Relaxed structures: Fm-3m Rh2P(100) on Fm-3m TaN(100)

5 cells of Rh2P(100) on 8 of TaN(100), with [031] along [001]; the film is strained by +1.0% and +1.0% in the plane and −0.2% along its normal. The learned potential PET-MAD placed the film on the substrate, for up to three pairs of terminations. DFT then relaxed up to 6 Å on each side of the interface, with the rest of the substrate held and the rest of the film rigid, and the same atoms of each slab alone.

The interface (48 N, 25 P, 50 Rh and 48 Ta atoms), relaxed in r2SCAN+rVV10:
171
Lattice="6.2063 6.2063 0 -6.2063 6.2063 0 0 0 40.32" pbc="T T F"
N -0.277 3.003 7.258
N 2.826 3.003 7.258
N -3.381 6.106 7.258
N -0.277 6.106 7.258
N 2.826 6.106 7.258
N 5.929 6.106 7.258
N -0.277 9.209 7.258
N 2.826 9.209 7.258
Ta 1.272 1.448 7.62
Ta -1.831 4.551 7.62
Ta 1.272 4.551 7.62
Ta 4.376 4.551 7.62
Ta -1.831 7.654 7.62
Ta 1.272 7.654 7.62
Ta 4.376 7.654 7.62
Ta 1.272 10.757 7.62
Ta -0.238 3.025 9.545
Ta 2.865 3.025 9.545
Ta -3.341 6.128 9.545
Ta -0.238 6.128 9.545
Ta 2.865 6.128 9.545
Ta 5.969 6.128 9.545
Ta -0.238 9.231 9.545
Ta 2.865 9.231 9.545
N 1.314 1.476 9.796
N -1.789 4.58 9.796
N 1.314 4.58 9.796
N 4.418 4.579 9.796
N -1.789 7.683 9.796
N 1.314 7.683 9.796
N 4.418 7.683 9.796
N 1.314 10.786 9.796
N -0.301 3.011 11.799
N 2.802 3.011 11.799
N -3.404 6.114 11.799
N -0.301 6.114 11.799
N 2.802 6.114 11.799
N 5.905 6.114 11.799
N -0.301 9.217 11.799
N 2.802 9.217 11.799
Ta 1.259 1.462 12.011
Ta -1.844 4.565 12.011
Ta 1.259 4.565 12.011
Ta 4.362 4.565 12.011
Ta -1.844 7.668 12.011
Ta 1.259 7.668 12.011
Ta 4.362 7.668 12.011
Ta 1.259 10.771 12.011
Ta -0.153 2.905 14.073
Ta 2.712 3.144 14.098
N -1.638 4.404 14.109
N 1.098 4.753 14.111
Ta -3.283 5.994 14.096
Ta 2.948 6.008 14.082
Ta 5.805 6.243 14.065
Ta -0.396 6.253 14.074
N -4.758 7.499 14.076
N 1.451 7.512 14.053
N -2.018 7.835 14.076
N 4.199 7.861 14.057
Ta -0.167 9.096 14.066
Ta 2.717 9.363 14.101
N -1.656 10.599 14.113
N 1.074 10.947 14.12
Ta 4.424 7.59 16.145
Ta 1.227 7.753 16.145
Ta 1.24 1.555 16.184
Ta 1.351 4.479 16.193
Ta 4.29 4.648 16.203
Ta -1.927 4.66 16.195
Ta -1.811 7.594 16.185
Ta 1.352 10.698 16.205
N -0.345 3.07 16.348
N -0.229 6.077 16.339
N 5.986 6.077 16.333
N -0.336 9.255 16.336
N 2.893 2.978 16.413
N -3.47 6.165 16.418
N 2.747 6.165 16.37
N 2.897 9.175 16.383
N 4.379 7.618 18.241
N 1.247 7.714 18.228
N 1.239 1.536 18.28
N -1.831 7.614 18.286
N -1.866 4.592 18.445
N 1.303 4.569 18.446
N 4.434 4.553 18.351
N 1.254 10.762 18.444
Ta -0.26 3.007 18.691
Ta -0.322 6.123 18.684
Ta 2.734 6.208 18.72
Ta 5.849 6.179 18.691
Ta 2.927 9.165 18.705
Ta -0.226 9.138 18.753
Ta 2.974 3.026 18.896
Ta -3.535 6.187 18.87
Rh 1.54 10.222 20.649
Rh 1.367 3.955 20.736
Rh -2.084 5.232 20.775
Rh 3.873 5.215 20.774
Rh 0.276 6.703 20.946
Rh 2.73 7.725 20.925
Rh -1.014 2.566 20.959
Rh -5.871 6.369 20.967
Rh -3.467 7.691 20.966
Rh -1.133 9.079 20.989
P -2.868 3.391 22.218
P 2.124 5.845 22.236
P 0.879 2.145 22.284
P -1.621 7.084 22.294
P -0.38 10.829 22.317
Rh 1.486 10.215 23.527
Rh -0.997 2.789 23.649
Rh 1.511 3.995 23.556
Rh -2.252 5.234 23.57
Rh 3.982 5.218 23.586
Rh 0.255 6.436 23.647
Rh 2.728 7.717 23.625
Rh 0.232 0.302 23.665
Rh -3.475 7.718 23.663
Rh -0.965 8.923 23.667
P 3.359 3.375 24.995
P -0.371 4.613 24.996
P -4.101 5.847 24.99
P 4.582 7.109 24.994
P 0.886 8.329 24.993
Rh 0.249 0.27 26.349
Rh -0.992 2.752 26.349
Rh 1.491 3.994 26.349
Rh -2.233 5.235 26.349
Rh 3.973 5.235 26.349
Rh 0.249 6.476 26.349
Rh -3.475 7.717 26.349
Rh 2.732 7.717 26.349
Rh -0.992 8.959 26.349
Rh 1.491 10.2 26.349
P 0.87 2.132 27.721
P -2.854 3.373 27.721
P 2.111 5.855 27.721
P -1.613 7.097 27.721
P -0.371 10.82 27.721
Rh 0.248 0.269 29.078
Rh -0.993 2.752 29.078
Rh 1.489 3.993 29.078
Rh -2.235 5.234 29.078
Rh 3.972 5.234 29.078
Rh 0.248 6.475 29.078
Rh -3.475 7.716 29.078
Rh 2.73 7.716 29.078
Rh -0.993 8.958 29.078
Rh 1.49 10.199 29.078
P 3.352 3.375 30.428
P -0.372 4.616 30.428
P -4.096 5.858 30.428
P 4.593 7.099 30.428
P 0.869 8.34 30.428
Rh 0.249 0.273 31.816
Rh -0.992 2.756 31.815
Rh 1.49 3.996 31.816
Rh -2.233 5.238 31.816
Rh 3.973 5.238 31.815
Rh 0.249 6.479 31.815
Rh -3.475 7.72 31.815
Rh 2.732 7.72 31.816
Rh -0.992 8.961 31.816
Rh 1.49 10.203 31.815
P 0.87 2.135 32.998
P -2.854 3.376 32.998
P 2.111 5.859 32.998
P -1.613 7.1 32.998
P -0.372 10.824 32.998

The strained slab of Fm-3m Rh2P(100) alone (25 P and 50 Rh atoms), relaxed in r2SCAN+rVV10:
75
Lattice="6.2063 6.2063 0 -6.2063 6.2063 0 0 0 25.6" pbc="T T F"
Rh 0.25 0.295 6.785
Rh -0.991 2.779 6.784
Rh 1.492 4.019 6.785
Rh -2.232 5.26 6.785
Rh 3.974 5.261 6.784
Rh 0.25 6.503 6.784
Rh -3.473 7.744 6.785
Rh 2.733 7.743 6.785
Rh -0.991 8.984 6.785
Rh 1.492 10.226 6.785
P 0.87 2.156 8.033
P -2.854 3.397 8.033
P 2.111 5.88 8.033
P -1.613 7.121 8.033
P -0.371 10.845 8.033
Rh 0.248 0.293 9.436
Rh -0.993 2.775 9.436
Rh 1.49 4.016 9.436
Rh -2.234 5.258 9.436
Rh 3.972 5.257 9.436
Rh 0.248 6.499 9.436
Rh -3.475 7.74 9.436
Rh 2.731 7.74 9.436
Rh -0.993 8.982 9.436
Rh 1.49 10.223 9.436
P 3.351 3.395 10.792
P -0.373 4.636 10.792
P -4.096 5.878 10.792
P 4.593 7.119 10.792
P 0.869 8.36 10.792
Rh 0.248 0.291 12.147
Rh -0.993 2.774 12.147
Rh 1.489 4.015 12.147
Rh -2.235 5.256 12.147
Rh 3.972 5.256 12.147
Rh 0.248 6.498 12.147
Rh -3.476 7.739 12.147
Rh 2.73 7.739 12.147
Rh -0.993 8.98 12.147
Rh 1.489 10.221 12.147
P 0.869 2.153 13.519
P -2.855 3.394 13.519
P 2.11 5.877 13.519
P -1.614 7.118 13.519
P -0.373 10.842 13.519
Rh 0.247 0.29 14.876
Rh -0.994 2.773 14.876
Rh 1.488 4.014 14.876
Rh -2.236 5.255 14.876
Rh 3.971 5.256 14.876
Rh 0.247 6.497 14.876
Rh -3.477 7.738 14.876
Rh 2.729 7.738 14.876
Rh -0.995 8.979 14.876
Rh 1.488 10.221 14.876
P 3.35 3.397 16.226
P -0.374 4.638 16.226
P -4.097 5.879 16.226
P 4.591 7.12 16.226
P 0.867 8.362 16.226
Rh 0.247 0.294 17.613
Rh -0.994 2.777 17.613
Rh 1.489 4.018 17.613
Rh -2.235 5.259 17.613
Rh 3.971 5.26 17.613
Rh 0.247 6.501 17.613
Rh -3.476 7.742 17.613
Rh 2.73 7.742 17.613
Rh -0.994 8.983 17.613
Rh 1.489 10.225 17.613
P 0.868 2.156 18.796
P -2.856 3.398 18.796
P 2.109 5.88 18.796
P -1.615 7.121 18.796
P -0.373 10.845 18.796
